Relaxed surfaces of PmNiSi3 (I4mm)

Miller indices refer to the conventional cell with roughly a = 4.1 Å, c = 9.6 Å. A slab's termination, or an adsorbate's site, needn't be the most stable one. Unless it was free, the lattice is the bulk crystal's, which may come from another functional.

A (001) slab (3 Ni, 3 Pm and 9 Si atoms), relaxed in r2SCAN with the first 5 atoms held:
15
Lattice="4.1592 0 0 0 4.1592 0 0 0 28.1526" pbc="T T F"
Pm 2.08 2.08 12.436
Si 0 0 13.304
Si 2.08 0 14.729
Si 0 2.08 14.729
Ni 2.08 2.08 15.717
Pm 0 0 7.884
Si 2.08 2.08 8.477
Si 2.08 0 10.027
Si 0 2.08 10.027
Ni 0 0 10.993
Pm 0 0 17.154
Si 2.08 2.08 18.002
Si 2.08 0 19.519
Si 0 2.08 19.519
Ni 0 0 20.255

A (112) slab (6 Ni, 6 Pm and 18 Si atoms), relaxed in r2SCAN with the first 10 atoms held:
30
Lattice="5.541 0 0 0 5.882 0 0 0 29.1546" pbc="T T F"
Ni 5.198 0 12.725
Si 3.58 1.47 13.447
Si 3.58 4.411 13.447
Pm 0.856 2.941 13.476
Si 1.592 0 13.937
Ni 3.637 2.941 15.218
Si 2.019 1.47 15.94
Si 2.019 4.411 15.94
Pm 4.836 0 15.969
Si 0.031 2.941 16.43
Ni 2.608 0 8.167
Si 1.099 1.652 8.428
Si 1.099 4.23 8.428
Pm 3.842 2.941 8.608
Si 4.772 0 8.656
Ni 1.189 2.941 10.373
Si 5.165 1.406 10.912
Si 5.165 4.476 10.912
Pm 2.423 0 10.956
Si 3.159 2.941 11.466
Ni 2.08 0 17.712
Si 0.465 1.47 18.442
Pm 3.292 2.941 18.392
Si 0.465 4.412 18.442
Si 4.004 0 18.984
Ni 0.616 2.941 20.207
Pm 1.741 0 20.869
Si 4.466 1.557 20.927
Si 4.466 4.325 20.927
Si 2.564 2.941 21.43

A (100) slab (6 Ni, 6 Pm and 18 Si atoms), relaxed in r2SCAN:
30
Lattice="4.1592 0 0 0 9.3921 0 0 0 25.878" pbc="T T F"
Si 0 5.583 7.683
Si 2.08 2.376 7.819
Si 2.08 6.973 7.769
Ni 0 3.317 7.915
Pm 0 9.381 7.897
Si 2.08 0.835 9.811
Si 0 2.286 9.837
Si 0 6.993 9.808
Pm 2.08 4.709 9.871
Ni 2.08 7.969 9.89
Si 2.08 2.277 11.887
Ni 0 3.254 11.887
Si 0 5.539 11.912
Si 2.08 6.966 11.924
Pm 0 9.376 11.917
Si 2.08 0.843 13.966
Si 0 2.27 13.953
Pm 2.08 4.68 13.961
Si 0 6.973 13.991
Ni 2.08 7.95 13.991
Pm 0 0.013 16.007
Ni 0 3.273 15.988
Si 2.08 6.982 16.041
Si 2.08 2.297 16.07
Si 0 5.531 16.067
Pm 2.08 4.685 17.981
Ni 2.08 8.013 17.963
Si 0 2.277 18.109
Si 0 7.072 18.059
Si 2.08 0.887 18.195

A (103) slab (6 Ni, 6 Pm and 18 Si atoms), relaxed in r2SCAN with the first 10 atoms held:
30
Lattice="4.1592 0 0 -2.0796 7.8087 0 0 0 29.2371" pbc="T T F"
Si 0 2.541 12.743
Si 0 0.022 12.854
Pm 0 5.647 13.412
Ni 2.08 3.134 13.531
Si 2.08 0.879 13.993
Si 2.08 7.026 15.244
Si 2.08 4.508 15.356
Pm 0 2.324 15.913
Ni 0 7.62 16.033
Si 0 5.365 16.495
Si 0 6.595 7.713
Si 2.077 1.167 7.863
Pm 2.08 4.385 8.433
Ni -0.002 1.842 8.654
Si 2.08 7.43 8.921
Si -0.001 5.869 10.214
Si 0 3.32 10.303
Pm 2.08 1.113 10.952
Ni 2.079 6.436 11.044
Si 2.078 4.2 11.487
Si 2.079 3.653 17.795
Si 2.08 1.127 17.929
Pm 2.079 6.793 18.386
Ni 0 4.312 18.519
Si 0.002 2.079 19.001
Si 2.077 0.287 20.431
Si 0 5.599 20.457
Pm 2.08 3.535 20.829
Ni -0.002 0.93 20.892
Si 2.081 6.554 21.506

A (101) slab (8 Ni, 8 Pm and 24 Si atoms), relaxed in r2SCAN with the first 18 atoms held:
40
Lattice="5.541 0 0 -2.419 7.7103 0 0 0 30.6919" pbc="T T F"
Si 1.161 1.773 12.472
Si 2.722 5.628 12.472
Ni 2.779 3.362 12.871
Ni -1.201 7.217 12.871
Si 4.714 2.579 13.796
Si 0.734 6.434 13.796
Si 5.141 0.162 14.373
Si 1.161 4.017 14.373
Pm 2.417 1.265 15.346
Pm -1.563 5.12 15.346
Si -0.4 2.405 16.274
Si 1.161 6.261 16.274
Ni 5.198 0.139 16.674
Ni 1.218 3.994 16.674
Si 3.153 3.211 17.599
Si -0.827 7.066 17.599
Si 3.58 0.794 18.176
Si -0.4 4.649 18.176
Pm 5.429 0.059 8.034
Si 2.657 1.19 8.726
Si -1.292 5.026 8.822
Ni 4.26 2.751 9.214
Ni 0.254 6.672 9.224
Si 0.712 2.094 9.879
Si 2.139 5.731 9.859
Si 2.656 3.435 10.56
Si -1.361 7.181 10.624
Pm 3.963 0.647 11.569
Pm -0.005 4.475 11.593
Pm 0.867 1.913 19.114
Pm 2.432 5.723 19.105
Si -0.409 6.894 20.049
Si 3.626 3.019 20.202
Ni 3.66 0.747 20.43
Ni -0.307 4.625 20.468
Si 0.07 0.042 21.417
Si 1.584 3.769 21.491
Si 2.018 1.416 21.929
Si 3.562 5.287 21.954
Pm 0.868 6.404 22.622

A (301) slab (16 Ni, 16 Pm and 48 Si atoms), relaxed in r2SCAN with the first 30 atoms held:
80
Lattice="8.3184 0 0 -2.0796 14.2409 0 0 0 26.4523" pbc="T T F"
Si 2.08 9.844 11.296
Si 6.239 9.844 11.296
Si 0 11.255 11.504
Si 4.159 11.255 11.504
Pm 2.08 13.632 11.855
Pm 6.239 13.632 11.855
Si 2.08 1.659 12.189
Si 6.239 1.659 12.189
Ni 0 2.636 12.334
Ni 4.159 2.636 12.334
Si 0 4.895 12.667
Si 4.159 4.895 12.667
Si 2.08 6.305 12.875
Si 6.239 6.305 12.875
Pm 0 8.682 13.226
Pm 4.159 8.682 13.226
Si 2.08 10.951 13.561
Si 6.239 10.951 13.561
Ni 0 11.928 13.705
Ni 4.159 11.928 13.705
Si 0 14.186 14.039
Si 4.159 14.186 14.039
Si 0 1.356 14.247
Si 4.159 1.356 14.247
Pm 2.08 3.733 14.598
Pm 6.239 3.733 14.598
Si 0 6.001 14.933
Si 4.159 6.001 14.933
Ni 2.08 6.978 15.077
Ni 6.239 6.978 15.077
Pm 0.003 0.056 8.005
Si 2.072 2.333 8.271
Si 6.249 2.333 8.27
Ni 4.16 3.343 8.447
Ni 0.002 3.313 8.467
Si 0.004 5.58 8.515
Si 4.158 5.609 8.499
Si 2.075 6.936 8.774
Si 6.245 6.94 8.785
Pm 0.006 9.28 9.264
Pm 4.153 9.275 9.261
Si 2.08 11.626 9.446
Si 6.238 11.557 9.418
Ni -0.03 12.491 9.691
Ni 4.188 12.489 9.689
Si 6.114 0.448 9.802
Si 2.202 0.45 9.81
Si 4.16 1.919 10.105
Si -0.007 1.97 10.184
Pm 2.094 4.388 10.549
Pm 6.224 4.384 10.548
Si 0.001 6.646 10.8
Si 4.157 6.653 10.798
Ni 2.079 7.596 11.02
Ni 6.239 7.598 11.025
Si 2.08 9.219 15.403
Si 6.238 9.218 15.415
Si 0.005 10.668 15.6
Si 4.153 10.675 15.599
Pm 2.056 13.071 15.914
Pm 6.264 13.075 15.911
Si 6.241 1.052 16.278
Si 2.077 1.155 16.402
Ni -0.016 2.086 16.408
Ni 4.175 2.084 16.41
Si 4.1 4.338 16.849
Si 0.057 4.342 16.855
Si 2.081 5.692 17.009
Si 6.235 5.675 17.026
Pm 0.012 8.113 17.18
Pm 4.148 8.112 17.18
Si 2.078 10.451 17.598
Si 6.242 10.451 17.607
Ni 0.001 11.414 17.647
Ni 4.16 11.394 17.649
Si -0.001 13.616 18.225
Si 4.163 13.604 18.164
Si -0.002 0.747 18.316
Si 4.166 0.744 18.314
Pm 6.239 2.981 18.458

A (215) slab (8 Ni, 8 Pm and 24 Si atoms), relaxed in r2SCAN with the first 17 atoms held:
40
Lattice="8.0809 0 0 -2.7291 7.6061 0 0 0 25.3928" pbc="T T F"
Si 0.503 5.332 10.702
Pm 3.798 0.739 10.752
Si 2.937 5.894 11.044
Si 6.737 0.946 11.705
Ni 0.835 1.687 11.739
Si 5.373 3.043 12.024
Pm -2.142 6.056 12.074
Si -0.274 3.604 12.366
Si 0.796 6.263 13.027
Ni 2.976 7.004 13.061
Si 2.162 0.753 13.346
Pm 2.728 3.766 13.396
Si 4.596 1.315 13.688
Si 5.666 3.973 14.349
Ni -0.235 4.714 14.382
Pm -0.483 1.477 14.718
Si 4.303 6.07 14.667
Si 2.638 0.354 7.875
Si 1.396 2.391 7.864
Ni 4.788 0.982 8.133
Pm 1.985 5.423 8.225
Si 3.732 2.894 8.435
Si 6.491 0.044 9.105
Si 5.039 5.61 9.096
Ni -0.889 6.31 9.253
Pm 6.889 3.065 9.405
Si 0.746 0.633 9.662
Si 1.863 3.233 10.377
Ni 4.02 4.006 10.473
Si -1.3 6.624 14.995
Ni 4.658 2.399 15.72
Si 2.458 1.72 15.785
Pm 1.714 6.792 15.991
Si 1.078 3.828 16.135
Si 3.529 4.329 16.337
Ni 1.353 0.127 16.904
Si 4.593 7.01 17.042
Pm -1.572 4.426 17.22
Si 6.055 1.463 17.301
Si 0.319 1.997 17.676

A (213) slab (7 Ni, 7 Pm and 21 Si atoms), relaxed in r2SCAN with the first 13 atoms held:
35
Lattice="5.541 0 0 1.561 9.1683 0 0 0 26.3174" pbc="T T F"
Ni 2.779 5.187 11.015
Si 1.161 3.576 11.31
Si 1.161 6.406 12.11
Si 4.714 4.858 12.181
Pm 3.978 7.813 12.537
Ni 1.218 1.679 12.614
Si 5.141 0.068 12.909
Si 5.141 2.898 13.709
Si 3.153 1.35 13.78
Pm 2.417 4.305 14.136
Ni 6.759 7.34 14.213
Si 5.141 5.728 14.508
Si 5.141 8.559 15.308
Pm 5.459 0.144 7.956
Si 2.638 1.331 8.177
Ni 4.2 2.926 8.215
Si 0.775 2.83 8.73
Si 2.673 4.388 8.856
Pm 5.429 5.604 9.428
Ni 4.298 8.665 9.513
Si 2.709 7.047 9.632
Si 1.182 0.779 10.51
Si 6.242 8.321 10.555
Pm 3.995 2.177 10.941
Si 3.134 6.987 15.399
Pm 0.902 0.803 15.627
Ni 5.251 3.847 15.819
Si 3.659 2.231 16.222
Si 3.591 4.998 16.937
Si 1.596 3.429 17.104
Pm 6.47 6.479 17.251
Ni 3.771 0.256 17.375
Si 3.653 7.904 17.666
Si 2.108 1.447 18.4
Si 0.214 0.062 18.468

A (110) slab (10 Ni, 10 Pm and 30 Si atoms), relaxed in r2SCAN:
50
Lattice="5.882 0 0 0 9.3921 0 0 0 30.185" pbc="T T F"
Si 1.23 6.99 8.005
Si 4.652 6.99 8.005
Si 0 8.761 8.928
Si 2.941 3.747 9.161
Ni 2.941 6.039 9.216
Pm 2.941 0.004 9.25
Pm 0 4.542 9.347
Ni 0 1.392 9.604
Si 1.457 7.098 10.606
Si 4.425 7.098 10.606
Si 1.615 2.431 10.679
Si 4.267 2.431 10.679
Pm 0 0.033 12.11
Ni 0 6.155 12.088
Si 2.941 8.52 12.08
Ni 2.941 1.41 12.236
Si 0 3.869 12.16
Pm 2.941 4.718 12.221
Si 1.415 2.419 13.609
Si 4.467 2.419 13.609
Si 1.45 7.124 13.597
Si 4.432 7.124 13.597
Ni 2.941 6.149 15.049
Pm 2.941 0.028 15.068
Ni 0 1.452 15.136
Si 2.941 3.855 15.13
Pm 0 4.724 15.117
Si 0 8.551 15.054
Si 1.491 2.428 16.587
Si 4.391 2.428 16.587
Si 1.526 7.115 16.576
Si 4.356 7.115 16.576
Ni 0 6.106 17.949
Pm 0 0.022 17.964
Si 2.941 8.565 18.025
Ni 2.941 1.459 18.096
Si 0 3.823 18.105
Pm 2.941 4.729 18.075
Si 1.326 7.127 19.506
Si 4.556 7.127 19.506
Si 1.484 2.402 19.579
Si 4.398 2.402 19.579
Ni 2.941 6.088 20.581
Pm 2.941 9.238 20.838
Pm 0 4.7 20.935
Ni 0 1.343 20.969
Si 0 8.443 21.024
Si 2.941 4.065 21.257
Si 1.711 2.294 22.18
Si 4.171 2.294 22.18

A (312) slab (9 Ni, 9 Pm and 27 Si atoms), relaxed in r2SCAN with the first 15 atoms held:
45
Lattice="5.541 0 0 -0.703 11.5759 0 0 0 26.2279" pbc="T T F"
Ni 1.218 2.151 11.54
Si 3.58 5.667 11.907
Pm 4.836 8.586 11.921
Si 0.458 11.455 11.907
Si 3.153 3.195 12.155
Ni 2.076 10.086 12.806
Si 5.141 2.026 13.173
Pm 0.856 4.945 13.188
Si 2.019 7.814 13.173
Si 4.011 11.13 13.422
Ni 3.637 6.445 14.073
Si 3.58 4.173 14.44
Si 0.458 9.961 14.44
Pm 2.417 1.304 14.454
Si 0.031 7.489 14.688
Ni 3.01 1.369 8.165
Si 5.115 5.098 8.225
Si 4.793 2.706 8.311
Pm 0.815 7.888 8.336
Si 2.029 10.727 8.289
Ni 3.582 9.305 9.144
Si 1.141 1.336 9.333
Si 3.608 7.049 9.289
Pm 2.348 4.233 9.428
Si -0.119 10.499 9.394
Ni -0.305 5.822 10.423
Si 5.156 3.565 10.625
Si 1.909 9.471 10.608
Pm 4.01 0.679 10.705
Si 1.641 6.84 10.906
Ni 5.146 2.793 15.347
Si 5.134 0.49 15.71
Si 2.058 6.269 15.677
Pm 3.277 9.245 15.659
Si 1.537 3.802 15.9
Ni 0.597 10.763 16.559
Pm 4.947 5.711 16.946
Si 3.53 2.791 17.041
Si 0.561 8.529 17.187
Si 3.243 0.173 17.34
Ni 2.269 7.063 17.717
Pm 0.83 1.838 18.023
Si 2.182 4.774 17.982
Si 4.507 10.573 18.202
Si 4.027 8.279 18.443

A (301) slab (8 Ni, 8 Pm and 24 Si atoms), relaxed in r2SCAN with the first 16 atoms held:
40
Lattice="4.1592 0 0 -2.0796 14.2409 0 0 0 26.1014" pbc="T T F"
Ni 2.08 7.586 10.962
Si 2.08 9.844 11.296
Si 0 11.255 11.504
Pm 2.08 13.632 11.855
Si 2.08 1.659 12.189
Ni 0 2.636 12.334
Si 0 4.895 12.667
Si 2.08 6.305 12.875
Pm 0 8.682 13.226
Si 2.08 10.951 13.561
Ni 0 11.928 13.705
Si 0 14.186 14.039
Si 0 1.356 14.247
Pm 2.08 3.733 14.598
Si 0 6.001 14.933
Ni 2.08 6.978 15.077
Pm 0 0.054 8.021
Si 2.08 2.355 8.172
Ni 0 3.262 8.409
Si 0 5.534 8.472
Si 2.08 6.915 8.725
Pm 0 9.278 9.25
Si 2.08 11.576 9.438
Ni 0 12.523 9.652
Si 2.08 0.506 9.929
Si 0 1.989 10.179
Pm 2.08 4.392 10.534
Si 0 6.634 10.765
Si 2.08 9.211 15.408
Si 0 10.664 15.591
Pm 2.08 13.086 15.888
Si 2.08 1.154 16.404
Ni 0 2.099 16.386
Si 0 4.329 16.847
Si 2.08 5.68 17.019
Pm 0 8.103 17.183
Si 2.08 10.466 17.569
Ni 0 11.409 17.63
Si 0 13.623 18.145
Si 0 0.812 18.303

A (323) slab (10 Ni, 10 Pm and 30 Si atoms), relaxed in r2SCAN with the first 20 atoms held:
50
Lattice="8.0809 0 0 3.6931 9.2876 0 0 0 26.0629" pbc="T T F"
Pm 1.069 2.37 10.987
Ni 2.387 5.355 11.039
Si 6.148 3.381 11.239
Si 3.714 3.673 11.828
Si 8.289 5.324 11.78
Pm 5.351 6.255 12.07
Ni 6.669 9.24 12.121
Si 10.43 7.267 12.321
Si 7.996 7.558 12.911
Si 4.49 9.209 12.862
Pm 5.939 0.853 13.152
Ni 7.257 3.838 13.204
Si 2.937 1.864 13.404
Si 5.078 3.807 13.945
Si 8.584 2.156 13.993
Pm 2.14 4.738 14.234
Ni 3.458 7.723 14.286
Si 7.219 5.75 14.486
Si 9.359 7.692 15.027
Si 4.785 6.041 15.076
Pm 8.064 0.097 7.989
Si 5.237 1.147 8.025
Ni 1.253 2.859 8.216
Si 2.82 1.292 8.402
Si 7.082 2.887 8.497
Pm 4.219 3.947 8.934
Si 9.381 4.945 9.031
Ni 5.473 6.834 9.206
Si 6.949 5.204 9.382
Si 3.272 6.79 9.475
Pm 8.501 7.811 9.912
Ni 6.192 1.449 10.12
Si 5.649 8.848 10.099
Si 3.998 1.399 10.645
Si 11.201 9.042 10.771
Pm 6.413 8.642 15.217
Ni 4.024 2.333 15.316
Si 7.638 0.249 15.612
Si 5.22 0.703 16.201
Si 1.938 2.242 16.302
Pm 7.054 3.16 16.393
Ni 8.448 6.139 16.416
Si 3.983 4.159 16.64
Si 6.276 6.206 17.134
Si 9.746 4.445 17.251
Ni 0.846 0.539 17.384
Pm 3.343 6.974 17.424
Si 8.384 8.097 17.642
Si 6.718 0.486 18.012
Si 6.065 8.375 18.23
